Relaxed structures: P4/nmm WO3(001) on Fm-3m Cs2TeBr6(100)

2 cells of WO3(001) on 1 of Cs2TeBr6(100), with [110] along [011]; the film is strained by +2.6% and +2.6% in the plane and −3.0% along its normal. The learned potential PET-MAD placed the film on the substrate, for up to three pairs of terminations. DFT then relaxed up to 6 Å on each side of the interface, with the rest of the substrate held and the rest of the film rigid, and the same atoms of each slab alone.

The interface (24 Br, 8 Cs, 72 O, 4 Te and 24 W atoms), relaxed in r2SCAN+rVV10:
132
Lattice="7.692 0 0 0 7.692 0 0 0 60.48" pbc="T T F"
Br 3.846 3.849 7.063
Cs 3.845 0.002 7.501
Te 3.851 3.845 9.81
Br 1.931 1.927 9.872
Br 5.764 1.921 9.866
Br 1.935 5.765 9.874
Br 5.768 5.764 9.865
Br 3.856 3.845 12.516
Cs 0.009 3.841 12.568
Br 0 7.69 12.603
Cs 3.852 7.689 12.618
Te 0 0 15.321
Br 1.92 1.92 15.321
Br 5.772 1.92 15.321
Br 1.92 5.772 15.321
Br 5.772 5.772 15.321
Br 0 0 18.036
Cs 3.846 0 18.04
Cs 0 3.846 18.04
Br 3.846 3.846 18.045
Br 1.926 1.926 20.76
Br 5.766 1.926 20.76
Te 3.846 3.846 20.76
Br 1.926 5.766 20.76
Br 5.766 5.766 20.76
Br 0.002 0.015 23.526
Cs 3.861 0.007 23.525
Br 3.854 3.847 23.468
Cs 0.005 3.854 23.486
Br 1.948 5.781 26.148
Te 0.02 0.009 26.228
Br 1.95 1.929 26.188
Br 5.799 1.938 26.201
Br 5.792 5.775 26.206
Cs 0.087 3.878 28.575
Br 0.036 7.679 28.973
O 5.857 2.103 30.327
O 2.115 5.701 30.337
W 5.75 1.851 31.999
W 1.936 5.961 32
O 5.878 0.007 32.1
O 2.032 0.115 32.095
O 0.069 5.849 32.127
O 3.894 1.949 32.172
O 0.145 1.966 32.201
O 2.031 3.849 32.237
O 5.885 3.962 32.222
O 4.008 5.856 32.252
W 1.934 2.068 32.515
W 5.803 5.742 32.515
O 5.86 1.982 34.169
O 2.009 5.826 34.169
O 2 1.962 34.252
O 5.893 5.828 34.254
W 5.681 1.805 35.941
W 1.833 5.651 35.942
O 5.812 0.036 36.114
O 0.071 1.941 36.132
O 3.904 1.987 36.097
O 1.966 3.882 36.114
O 0.058 5.833 36.097
O 3.917 5.787 36.132
O 2.009 0.022 36.166
O 5.855 3.869 36.166
W 1.839 1.784 36.281
W 5.685 5.63 36.281
O 5.835 1.982 37.986
O 1.988 5.828 37.986
O 2.015 1.973 38.065
O 5.861 5.819 38.065
W 5.674 1.798 39.782
W 1.828 5.644 39.782
O 5.812 0.036 39.917
O 0.071 1.941 39.936
O 3.904 1.987 39.9
O 1.966 3.882 39.917
O 0.058 5.833 39.9
O 3.917 5.787 39.936
O 2.009 0.022 39.969
O 5.855 3.869 39.969
W 1.839 1.784 40.084
W 5.685 5.63 40.084
O 5.835 1.982 41.79
O 1.988 5.828 41.79
O 2.015 1.973 41.868
O 5.861 5.819 41.868
W 5.674 1.798 43.586
W 1.828 5.644 43.586
O 5.812 0.036 43.72
O 0.071 1.941 43.739
O 3.904 1.987 43.703
O 1.966 3.882 43.72
O 0.058 5.833 43.703
O 3.917 5.787 43.739
O 2.009 0.022 43.772
O 5.855 3.869 43.772
W 1.839 1.784 43.888
W 5.685 5.63 43.888
O 5.835 1.982 45.593
O 1.988 5.828 45.593
O 2.015 1.973 45.672
O 5.861 5.819 45.672
W 5.674 1.798 47.389
W 1.828 5.644 47.389
O 5.812 0.036 47.524
O 0.071 1.941 47.542
O 3.904 1.987 47.507
O 1.966 3.882 47.524
O 0.058 5.833 47.507
O 3.917 5.787 47.542
O 2.009 0.022 47.575
O 5.855 3.869 47.575
W 1.839 1.784 47.691
W 5.685 5.63 47.691
O 5.88 1.993 49.416
O 2.034 5.839 49.416
O 2.014 1.978 49.468
O 5.86 5.824 49.468
W 5.788 1.909 51.153
W 1.942 5.755 51.153
O 2.042 0.029 51.542
O 5.884 0.13 51.465
O 0.063 1.998 51.542
O 4.008 2.012 51.461
O 5.888 3.874 51.542
O 2.038 3.976 51.465
O 3.909 5.844 51.542
O 0.162 5.858 51.461
W 1.914 1.88 51.692
W 5.76 5.726 51.692
O 2.072 2.032 53.367
O 5.918 5.878 53.367

The strained slab of P4/nmm WO3(001) alone (72 O and 24 W atoms), relaxed in r2SCAN+rVV10:
96
Lattice="7.692 0 0 0 7.692 0 0 0 38.4" pbc="T T F"
O 5.859 1.949 7.714
O 2.063 5.842 7.703
W 6.022 2.117 9.388
W 1.899 5.684 9.377
O 0.181 2.001 9.534
O 2.015 3.834 9.53
O 5.906 3.968 9.527
O 0.049 5.801 9.524
O 5.9 0.018 9.624
O 2.023 0.092 9.606
O 3.924 1.994 9.62
O 3.998 5.809 9.614
W 2.141 1.872 9.912
W 5.779 5.927 9.913
O 2.049 1.949 11.649
O 5.877 1.979 11.57
O 2.021 5.816 11.566
O 5.866 5.829 11.65
W 5.695 1.799 13.338
W 1.849 5.645 13.336
O 5.828 0.031 13.513
O 0.087 1.935 13.531
O 3.919 1.982 13.496
O 1.982 3.877 13.513
O 0.073 5.828 13.496
O 3.933 5.781 13.531
O 2.025 0.017 13.565
O 5.871 3.863 13.565
W 1.854 1.779 13.68
W 5.7 5.625 13.68
O 5.85 1.977 15.386
O 2.004 5.823 15.386
O 2.03 1.967 15.464
O 5.876 5.813 15.464
W 5.689 1.793 17.181
W 1.843 5.639 17.181
O 5.828 0.031 17.316
O 0.087 1.935 17.335
O 3.919 1.982 17.299
O 1.982 3.877 17.316
O 0.073 5.828 17.299
O 3.933 5.781 17.335
O 2.025 0.017 17.368
O 5.871 3.863 17.368
W 1.854 1.779 17.483
W 5.7 5.625 17.483
O 5.85 1.977 19.189
O 2.004 5.823 19.189
O 2.03 1.967 19.267
O 5.876 5.813 19.267
W 5.689 1.793 20.985
W 1.843 5.639 20.985
O 5.828 0.031 21.119
O 0.087 1.935 21.138
O 3.919 1.982 21.102
O 1.982 3.877 21.119
O 0.073 5.828 21.102
O 3.933 5.781 21.138
O 2.025 0.017 21.171
O 5.871 3.863 21.171
W 1.854 1.779 21.287
W 5.7 5.625 21.287
O 5.85 1.977 22.992
O 2.004 5.823 22.992
O 2.03 1.967 23.071
O 5.876 5.813 23.071
W 5.689 1.793 24.788
W 1.843 5.639 24.788
O 5.828 0.031 24.923
O 0.087 1.935 24.941
O 3.919 1.982 24.906
O 1.982 3.877 24.923
O 0.073 5.828 24.906
O 3.933 5.781 24.941
O 2.025 0.017 24.975
O 5.871 3.863 24.975
W 1.854 1.779 25.09
W 5.7 5.625 25.09
O 5.896 1.988 26.815
O 2.05 5.834 26.815
O 2.029 1.972 26.867
O 5.875 5.818 26.867
W 5.803 1.904 28.552
W 1.957 5.75 28.552
O 2.057 0.023 28.941
O 5.899 0.125 28.864
O 0.078 1.993 28.941
O 4.024 2.006 28.86
O 5.903 3.869 28.941
O 2.053 3.971 28.864
O 3.924 5.839 28.941
O 0.178 5.852 28.86
W 1.929 1.875 29.091
W 5.775 5.721 29.091
O 2.087 2.027 30.767
O 5.933 5.873 30.767
